Relaxed structures from a DFT study of Cl on N's site in free-standing monolayer ZrNCl (β)

They can include metastable forms and reference structures, such as a clean host or a free molecule. Learned potentials proposed many of the starting structures, and made any amorphous part.

A slab (Cl55N53Zr54), relaxed in rev-vdW-DF2:
162
Lattice="16.242 9.3773 0 -16.242 9.3773 0 0 0 22" pbc="T T F"
Cl -9.027 5.223 7.818
Cl -5.387 5.194 7.826
Cl 8.996 5.194 7.826
Cl -7.231 8.331 7.823
Cl -3.599 8.321 7.808
Cl 0.01 8.326 7.827
Cl 3.599 8.326 7.827
Cl 7.208 8.321 7.808
Cl 10.84 8.331 7.823
Cl -14.437 8.355 7.845
Cl -5.433 11.459 7.812
Cl -1.796 11.48 7.812
Cl 1.805 11.496 7.821
Cl 5.405 11.48 7.812
Cl 9.042 11.459 7.811
Cl -3.606 14.6 7.818
Cl -3.553 2.072 7.856
Cl 0.018 2.074 7.851
Cl 3.592 2.074 7.851
Cl -1.764 5.163 7.868
Cl 1.805 5.151 7.893
Cl 5.373 5.163 7.868
Cl -10.879 8.366 7.887
Cl 14.488 8.366 7.887
Cl -9.08 11.449 7.856
Cl 0.02 14.646 7.86
Cl 3.589 14.646 7.86
Zr 1.805 1.042 9.517
Zr -7.206 4.163 9.625
Zr -9.003 7.279 9.649
Zr -5.396 7.285 9.626
Zr -1.808 7.307 9.635
Zr 5.418 7.307 9.635
Zr 9.006 7.285 9.626
Zr -7.214 10.416 9.631
Zr -3.609 10.415 9.615
Zr 0.006 10.439 9.626
Zr 3.603 10.439 9.626
Zr 7.218 10.415 9.615
Zr 10.823 10.416 9.631
Zr -5.426 13.54 9.625
Zr -1.817 13.544 9.63
Zr 5.427 13.544 9.63
Zr -3.629 16.657 9.649
Zr -3.588 4.152 9.661
Zr 0.021 4.181 9.72
Zr 3.589 4.181 9.72
Zr -12.62 7.303 9.706
Zr 1.805 7.307 9.658
Zr -10.819 10.407 9.708
Zr 14.429 10.407 9.708
Zr -9.045 13.529 9.661
Zr 1.805 13.567 9.658
Zr -0.013 16.68 9.706
N -5.401 3.124 10.085
N -10.819 6.248 10.103
N -7.196 6.244 10.077
N -3.596 6.23 10.086
N 7.206 6.23 10.086
N 10.805 6.244 10.077
N -0.01 6.278 10.107
N 3.619 6.278 10.107
N -9.005 9.357 10.103
N -5.411 9.37 10.067
N -1.794 9.397 10.068
N 1.805 9.395 10.077
N 5.403 9.397 10.068
N 9.02 9.37 10.067
N 12.615 9.357 10.103
N -7.232 12.501 10.085
N -3.622 12.495 10.067
N 0 12.531 10.084
N 3.609 12.531 10.084
N 7.231 12.495 10.067
N -1.814 15.626 10.103
N 0.035 0.033 10.217
N -1.76 3.101 10.156
N 1.805 3.063 10.221
N 5.369 3.101 10.156
N -12.667 9.41 10.217
N 1.805 15.673 10.153
N -3.607 4.177 11.83
N 7.217 4.178 11.83
N -8.989 7.285 11.823
N -5.409 7.284 11.798
N -1.813 7.325 11.806
N 5.423 7.325 11.806
N 9.018 7.284 11.798
N 12.598 7.285 11.823
N 1.805 7.356 11.828
N -7.171 10.414 11.804
N -3.61 10.429 11.788
N -0.013 10.435 11.798
N 3.622 10.435 11.798
N 7.22 10.429 11.788
N 10.78 10.414 11.804
N -5.433 13.531 11.797
N -1.817 13.509 11.803
N 5.427 13.509 11.803
N 9.042 13.531 11.797
N 1.805 13.571 11.828
N -0.049 4.237 11.896
N 3.658 4.237 11.896
N -10.755 10.372 11.889
N 14.364 10.372 11.889
N -0.08 16.605 11.883
N 3.69 16.605 11.883
Cl 1.805 1.064 12.101
Zr -5.383 9.366 12.245
Zr -1.813 9.402 12.246
Zr 5.422 9.402 12.246
Zr 8.993 9.366 12.245
Zr -3.63 12.491 12.245
Zr 7.239 12.491 12.245
Zr -1.842 3.133 12.315
Zr -7.192 6.231 12.252
Zr -3.607 6.265 12.26
Zr -0.019 6.338 12.272
Zr 3.628 6.338 12.272
Zr 7.216 6.265 12.26
Zr -8.925 9.358 12.276
Zr 1.805 9.425 12.252
Zr 12.534 9.358 12.275
Zr -10.79 12.51 12.315
Zr -7.217 12.496 12.258
Zr -0.001 12.502 12.258
Zr 3.61 12.502 12.258
Zr 10.827 12.496 12.258
Zr -5.441 15.608 12.252
Zr -1.878 15.555 12.274
Zr 1.805 15.616 12.311
Zr 5.488 15.554 12.275
Zr 1.805 3.498 12.439
Zr -12.358 9.214 12.421
Zr -0.275 18.591 12.42
Cl -5.413 5.208 14.069
Cl 9.023 5.208 14.069
Cl -1.833 5.252 14.096
Cl 5.443 5.252 14.096
Cl -7.173 8.324 14.078
Cl -3.609 8.349 14.07
Cl 7.218 8.349 14.07
Cl 10.783 8.324 14.078
Cl -0.016 8.385 14.075
Cl 3.625 8.385 14.076
Cl -8.975 11.455 14.1
Cl -5.405 11.455 14.064
Cl -1.816 11.461 14.064
Cl 1.805 11.473 14.074
Cl 5.425 11.461 14.064
Cl 9.014 11.455 14.064
Cl 12.585 11.455 14.1
Cl -3.643 14.553 14.083
Cl -0.025 14.551 14.093
Cl 3.635 14.551 14.093
Cl 7.253 14.553 14.083
Cl -0.073 2.138 14.156
Cl 3.683 2.138 14.156
Cl 1.805 5.375 14.192
Cl -10.707 8.262 14.17
Cl -1.926 17.64 14.17
Cl 1.804 17.631 14.162

A slab (Cl97N95Zr96), relaxed in r2SCAN+rVV10:
288
Lattice="21.6223 12.4836 0 -21.6223 12.4836 0 0 0 22" pbc="T T F"
Cl -8.992 5.197 7.802
Cl -5.367 5.179 7.837
Cl 8.971 5.179 7.837
Cl -14.433 8.344 7.834
Cl -10.812 8.324 7.807
Cl -7.194 8.31 7.805
Cl -3.586 8.297 7.819
Cl 0.01 8.295 7.842
Cl 3.594 8.295 7.842
Cl 7.19 8.297 7.819
Cl 10.798 8.31 7.805
Cl 14.416 8.324 7.807
Cl -12.638 11.447 7.836
Cl -9.014 11.44 7.8
Cl -5.399 11.436 7.795
Cl -1.795 11.44 7.803
Cl 1.802 11.44 7.808
Cl 5.399 11.44 7.803
Cl 9.003 11.436 7.795
Cl 12.617 11.44 7.8
Cl 16.241 11.447 7.836
Cl -10.841 14.562 7.819
Cl -7.216 14.563 7.795
Cl -3.599 14.573 7.794
Cl 0.005 14.583 7.805
Cl 3.599 14.583 7.805
Cl 7.203 14.573 7.794
Cl 10.82 14.563 7.795
Cl 14.445 14.562 7.819
Cl -9.027 17.68 7.802
Cl -5.406 17.692 7.801
Cl -1.787 17.716 7.819
Cl 1.802 17.733 7.834
Cl 5.391 17.716 7.819
Cl 9.01 17.692 7.801
Cl -3.586 20.827 7.834
Cl -3.54 2.07 7.886
Cl 0.022 2.068 7.894
Cl 3.582 2.068 7.894
Cl -1.758 5.148 7.896
Cl 1.802 5.135 7.929
Cl 5.361 5.148 7.896
Cl -19.82 11.467 7.89
Cl -16.274 11.478 7.921
Cl 19.877 11.477 7.921
Cl -14.478 14.553 7.886
Cl 0.025 20.871 7.89
Cl 3.578 20.871 7.89
Zr 1.802 1.041 9.563
Zr -7.199 4.159 9.622
Zr -12.603 7.275 9.616
Zr -8.998 7.275 9.606
Zr -5.395 7.276 9.623
Zr -1.807 7.292 9.649
Zr 5.411 7.292 9.649
Zr 8.998 7.276 9.623
Zr 12.602 7.275 9.606
Zr -10.797 10.398 9.616
Zr -7.2 10.399 9.602
Zr -3.602 10.406 9.607
Zr 0.001 10.416 9.619
Zr 3.602 10.416 9.619
Zr 7.205 10.406 9.607
Zr 10.803 10.399 9.602
Zr 14.4 10.398 9.616
Zr -12.604 13.524 9.644
Zr -9.004 13.519 9.605
Zr -5.403 13.524 9.596
Zr -1.801 13.534 9.602
Zr 1.802 13.534 9.607
Zr 5.405 13.534 9.602
Zr 9.007 13.524 9.596
Zr 12.608 13.519 9.605
Zr 16.208 13.524 9.644
Zr -10.82 16.643 9.622
Zr -7.217 16.641 9.601
Zr -3.609 16.642 9.606
Zr 7.212 16.642 9.606
Zr 10.82 16.641 9.601
Zr 0.004 16.659 9.623
Zr 3.6 16.659 9.623
Zr -5.416 19.759 9.616
Zr -1.81 19.761 9.643
Zr 5.414 19.761 9.643
Zr -3.587 4.149 9.681
Zr 1.802 7.293 9.677
Zr -18.006 10.411 9.74
Zr -14.396 10.392 9.666
Zr 18 10.392 9.666
Zr -16.208 13.513 9.74
Zr 19.812 13.512 9.74
Zr -14.432 16.632 9.681
Zr 1.802 19.786 9.679
Zr -0.013 22.895 9.74
Zr 0.018 4.172 9.751
Zr 3.586 4.173 9.751
N -5.397 3.121 10.101
N -10.802 6.237 10.057
N -7.194 6.237 10.067
N -3.597 6.224 10.103
N 7.201 6.224 10.103
N 10.798 6.237 10.067
N -0.011 6.267 10.134
N 3.615 6.267 10.134
N -16.206 9.355 10.129
N -12.593 9.354 10.082
N -8.997 9.353 10.057
N -5.4 9.359 10.06
N -1.798 9.378 10.073
N 1.802 9.379 10.084
N 5.402 9.378 10.073
N 9.004 9.359 10.06
N 12.601 9.353 10.057
N 16.197 9.354 10.082
N -14.392 12.467 10.129
N -10.802 12.478 10.071
N -7.2 12.48 10.05
N -3.601 12.488 10.051
N -0.002 12.5 10.058
N 3.605 12.5 10.058
N 7.204 12.488 10.051
N 10.803 12.48 10.05
N 14.406 12.478 10.071
N 17.996 12.467 10.129
N -12.622 15.605 10.101
N -9.017 15.597 10.059
N -5.414 15.605 10.05
N -1.798 15.618 10.06
N 1.802 15.617 10.068
N 5.402 15.618 10.06
N 9.018 15.605 10.05
N 12.621 15.597 10.059
N -7.217 18.72 10.057
N -3.614 18.717 10.071
N 0.004 18.744 10.101
N 3.6 18.744 10.101
N 7.218 18.718 10.071
N -1.813 21.839 10.129
N -1.761 3.097 10.189
N 5.365 3.097 10.189
N 1.802 21.889 10.189
N 0.034 0.032 10.255
N 1.802 3.058 10.258
N -18.052 12.516 10.255
N -3.614 4.173 11.845
N 7.218 4.173 11.845
N -9.002 7.282 11.775
N -5.414 7.286 11.791
N -1.822 7.322 11.816
N 1.802 7.346 11.842
N 5.426 7.322 11.816
N 9.018 7.286 11.791
N 12.606 7.282 11.775
N -14.372 10.386 11.835
N -10.79 10.393 11.784
N -7.197 10.402 11.77
N -3.613 10.425 11.776
N -0.013 10.428 11.786
N 3.616 10.428 11.786
N 7.217 10.425 11.776
N 10.801 10.402 11.77
N 14.394 10.393 11.784
N 17.976 10.386 11.835
N -12.555 13.523 11.812
N -8.989 13.526 11.774
N -5.408 13.524 11.765
N -1.803 13.531 11.771
N 1.802 13.539 11.776
N 5.406 13.531 11.771
N 9.012 13.524 11.765
N 12.592 13.526 11.774
N 16.159 13.523 11.812
N -10.807 16.644 11.79
N -7.209 16.637 11.77
N -3.614 16.633 11.775
N -0.006 16.641 11.791
N 3.61 16.641 11.791
N 7.218 16.633 11.775
N 10.813 16.637 11.77
N 14.411 16.644 11.79
N -5.428 19.746 11.784
N -1.821 19.72 11.812
N 5.424 19.72 11.812
N 9.032 19.746 11.784
N 1.802 19.775 11.844
N -0.048 4.236 11.924
N 3.652 4.236 11.924
N -16.134 13.476 11.916
N 19.738 13.476 11.916
N -0.083 22.817 11.912
N 3.687 22.817 11.912
Cl 1.802 1.058 12.15
Zr -7.211 6.243 12.238
Zr 10.815 6.243 12.238
Zr -12.57 9.336 12.25
Zr 16.173 9.336 12.25
Zr -8.99 9.357 12.229
Zr -5.404 9.37 12.231
Zr -1.818 9.403 12.244
Zr 5.422 9.403 12.244
Zr 9.008 9.37 12.231
Zr 12.594 9.357 12.229
Zr -10.763 12.474 12.242
Zr -7.196 12.48 12.223
Zr -3.607 12.497 12.223
Zr -0.002 12.503 12.229
Zr 3.605 12.503 12.229
Zr 7.21 12.497 12.223
Zr 10.799 12.48 12.223
Zr 14.367 12.474 12.242
Zr -9.002 15.603 12.23
Zr -5.413 15.595 12.223
Zr -1.809 15.601 12.231
Zr 1.802 15.605 12.238
Zr 5.413 15.601 12.231
Zr 9.016 15.595 12.223
Zr 12.606 15.603 12.23
Zr -7.225 18.712 12.229
Zr -3.633 18.694 12.242
Zr 7.237 18.694 12.242
Zr 10.828 18.712 12.229
Zr -1.847 3.135 12.341
Zr -3.619 6.265 12.269
Zr -0.028 6.339 12.292
Zr 3.631 6.339 12.292
Zr 7.223 6.265 12.269
Zr 1.802 9.42 12.251
Zr -14.303 12.462 12.294
Zr 17.907 12.462 12.294
Zr -16.171 15.619 12.341
Zr -12.588 15.609 12.267
Zr 16.192 15.609 12.267
Zr -0.006 18.704 12.268
Zr 3.609 18.703 12.268
Zr -1.88 21.763 12.294
Zr 1.802 21.82 12.34
Zr 5.484 21.763 12.294
Zr 1.802 3.493 12.467
Zr -17.736 12.32 12.452
Zr 21.34 12.32 12.452
Cl -10.788 8.309 14.044
Cl -7.211 8.329 14.039
Cl 10.814 8.33 14.039
Cl 14.391 8.309 14.044
Cl -8.983 11.441 14.04
Cl 12.587 11.441 14.04
Cl -5.408 11.454 14.032
Cl -1.814 11.468 14.039
Cl 1.802 11.474 14.048
Cl 5.417 11.468 14.039
Cl 9.011 11.454 14.032
Cl -7.198 14.561 14.031
Cl -3.611 14.56 14.033
Cl -0.005 14.562 14.038
Cl 3.609 14.562 14.038
Cl 7.215 14.56 14.033
Cl 10.802 14.561 14.031
Cl -9.002 17.683 14.04
Cl -5.421 17.664 14.038
Cl 9.024 17.664 14.038
Cl 12.606 17.683 14.04
Cl -5.434 5.216 14.062
Cl 9.038 5.216 14.062
Cl -1.846 5.258 14.108
Cl 5.45 5.257 14.108
Cl -3.625 8.356 14.057
Cl -0.022 8.391 14.075
Cl 3.626 8.391 14.075
Cl 7.229 8.356 14.057
Cl -12.543 11.426 14.076
Cl 16.146 11.426 14.076
Cl -14.345 14.564 14.109
Cl -10.771 14.565 14.053
Cl 14.375 14.565 14.053
Cl 17.948 14.564 14.109
Cl -1.82 17.654 14.054
Cl 1.802 17.661 14.064
Cl 5.424 17.654 14.054
Cl -0.03 20.749 14.106
Cl 3.633 20.749 14.106
Cl -3.655 20.755 14.079
Cl 7.258 20.755 14.079
Cl -0.089 2.139 14.183
Cl 3.694 2.139 14.183
Cl 1.802 5.376 14.206
Cl -16.081 11.363 14.188
Cl 19.685 11.363 14.187
Cl 1.801 23.827 14.189
